Relaxed crystal structures

MgNi4S5 (I4/mmm), relaxed in r2SCAN+rVV10:
{"group": "I4/mmm", "cell": {"a": 3.637, "c": 28.451}, "sites": [["Mg", "2a", 0, 0, 0], ["Ni", "8g", 0, 0.5, 0.166], ["S", "2b", 0, 0, 0.5], ["S", "4e", 0, 0, 0.2087], ["S", "4e", 0, 0, 0.3765]]}

MgNi4S5 (P63/mmc), relaxed in r2SCAN+rVV10:
{"group": "P6_3/mmc", "cell": {"a": 3.498, "c": 27.578}, "sites": [["Mg", "2a", 0, 0, 0], ["S", "4f", "1/3", "2/3", 0.0566], ["Ni", "4f", "2/3", "1/3", 0.1046], ["S", "4e", 0, 0, 0.1538], ["Ni", "4f", "2/3", "1/3", 0.2018], ["S", "2c", "1/3", "2/3", 0.25]]}

MgNi4S5 (C2221), relaxed in r2SCAN+rVV10:
{"group": "C222_1", "cell": {"a": 17.385, "b": 6.038, "c": 5.576}, "sites": [["Mg", "4a", 0.1978, 0, 0], ["Ni", "4a", 0.0011, 0, 0], ["Ni", "4a", 0.4024, 0, 0], ["Ni", "4a", 0.598, 0, 0], ["Ni", "4a", 0.8005, 0, 0], ["S", "4b", 0, 0.3342, 0.25], ["S", "8c", 0.1968, 0.3384, 0.2465], ["S", "8c", 0.4036, 0.3298, 0.234]]}

MgNi4S5 (I4/mmm), relaxed in r2SCAN+rVV10:
{"group": "I4/mmm", "cell": {"a": 3.459, "c": 24.399}, "sites": [["Mg", "2a", 0, 0, 0], ["S", "2b", 0, 0, 0.5], ["S", "4e", 0, 0, 0.1056], ["Ni", "4e", 0, 0, 0.2015], ["S", "4e", 0, 0, 0.2991], ["Ni", "4e", 0, 0, 0.3981]]}

MgNi4S5 (I-4), relaxed in r2SCAN+rVV10:
{"group": "I-4", "cell": {"a": 8.004, "c": 5.45}, "sites": [["Mg", "2a", 0, 0, 0], ["Ni", "8g", 0.2125, 0.4185, 0.0122], ["S", "2c", 0, 0.5, 0.25], ["S", "8g", 0.2252, 0.8829, 0.2484]]}

MgNi4S5 (P-6m2), relaxed in r2SCAN+rVV10:
{"group": "P-6m2", "cell": {"a": 3.499, "c": 109.693}, "sites": [["S", "1a", 0, 0, 0], ["Mg", "2h", "1/3", "2/3", 0.0142], ["S", "2i", "2/3", "1/3", 0.0281], ["Mg", "2g", 0, 0, 0.0421], ["S", "2h", "1/3", "2/3", 0.0561], ["Mg", "2i", "2/3", "1/3", 0.0701], ["S", "2g", 0, 0, 0.0841], ["Mg", "2h", "1/3", "2/3", 0.098], ["S", "2i", "2/3", "1/3", 0.1123], ["Ni", "2g", 0, 0, 0.1244], ["S", "2h", "1/3", "2/3", 0.1368], ["Ni", "2g", 0, 0, 0.1488], ["S", "2i", "2/3", "1/3", 0.1609], ["Ni", "2g", 0, 0, 0.173], ["S", "2h", "1/3", "2/3", 0.1852], ["Ni", "2g", 0, 0, 0.1973], ["S", "2i", "2/3", "1/3", 0.2094], ["Ni", "2g", 0, 0, 0.2215], ["S", "2h", "1/3", "2/3", 0.2336], ["Ni", "2g", 0, 0, 0.2457], ["S", "2i", "2/3", "1/3", 0.2578], ["Ni", "2g", 0, 0, 0.2699], ["S", "2h", "1/3", "2/3", 0.282], ["Ni", "2g", 0, 0, 0.2941], ["S", "2i", "2/3", "1/3", 0.3063], ["Ni", "2g", 0, 0, 0.3184], ["S", "2h", "1/3", "2/3", 0.3305], ["Ni", "2g", 0, 0, 0.3426], ["S", "2i", "2/3", "1/3", 0.3547], ["Ni", "2g", 0, 0, 0.3668], ["S", "2h", "1/3", "2/3", 0.3789], ["Ni", "2g", 0, 0, 0.391], ["S", "2i", "2/3", "1/3", 0.4031], ["Ni", "2g", 0, 0, 0.4152], ["S", "2h", "1/3", "2/3", 0.4273], ["Ni", "2g", 0, 0, 0.4395], ["S", "2i", "2/3", "1/3", 0.4516], ["Ni", "2g", 0, 0, 0.4637], ["S", "2h", "1/3", "2/3", 0.4758], ["Ni", "2g", 0, 0, 0.4879], ["S", "1f", "2/3", "1/3", 0.5]]}

MgNi4S5 (Amm2), relaxed in r2SCAN+rVV10:
{"group": "Amm2", "cell": {"a": 57.188, "b": 3.48, "c": 6.057}, "sites": [["Mg", "4c", 0.0272, 0, 0], ["Mg", "4c", 0.0808, 0, 0.3339], ["Ni", "4c", 0.1309, 0, 0.3332], ["Ni", "4c", 0.1739, 0, 0.3365], ["Ni", "4c", 0.2302, 0, 0.0099], ["Ni", "4c", 0.2734, 0, -0.0319], ["Ni", "4c", 0.33, 0, 0.642], ["Ni", "4c", 0.3768, 0, 0.6413], ["Ni", "4c", 0.4193, 0, 0.645], ["Ni", "4c", 0.4759, 0, 0.3115], ["S", "2a", 0, 0, 0.3331], ["S", "2b", 0.5, 0, -0.0221], ["S", "4c", 0.054, 0, 0.6669], ["S", "4c", 0.1085, 0, 0.0006], ["S", "4c", 0.1568, 0, 0.6686], ["S", "4c", 0.2113, 0, 0.3416], ["S", "4c", 0.2577, 0, 0.6387], ["S", "4c", 0.3105, 0, -0.0247], ["S", "4c", 0.3551, 0, 0.3087], ["S", "4c", 0.4028, 0, -0.0227], ["S", "4c", 0.4565, 0, 0.6444]]}

MgNi4S5 (Amm2), no spin, relaxed in r2SCAN+rVV10:
{"group": "Amm2", "cell": {"a": 55.034, "b": 3.336, "c": 6.417}, "sites": [["Mg", "4c", 0.0282, 0, 0], ["Mg", "4c", 0.0837, 0, 0.3426], ["Ni", "4c", 0.1336, 0, 0.3251], ["Ni", "4c", 0.1747, 0, 0.4478], ["Ni", "4c", 0.2315, 0, 0.1246], ["Ni", "4c", 0.2737, 0, 0.0074], ["Ni", "4c", 0.3309, 0, 0.6835], ["Ni", "4c", 0.3765, 0, 0.5747], ["Ni", "4c", 0.4181, 0, 0.696], ["Ni", "4c", 0.4757, 0, 0.3616], ["S", "2a", 0, 0, 0.3319], ["S", "2b", 0.5, 0, 0.0091], ["S", "4c", 0.056, 0, 0.671], ["S", "4c", 0.1128, 0, 0.007], ["S", "4c", 0.161, 0, 0.7629], ["S", "4c", 0.2136, 0, 0.4446], ["S", "4c", 0.2599, 0, 0.692], ["S", "4c", 0.3125, 0, 0.0099], ["S", "4c", 0.3573, 0, 0.272], ["S", "4c", 0.4043, 0, 0.0114], ["S", "4c", 0.4569, 0, 0.689]]}
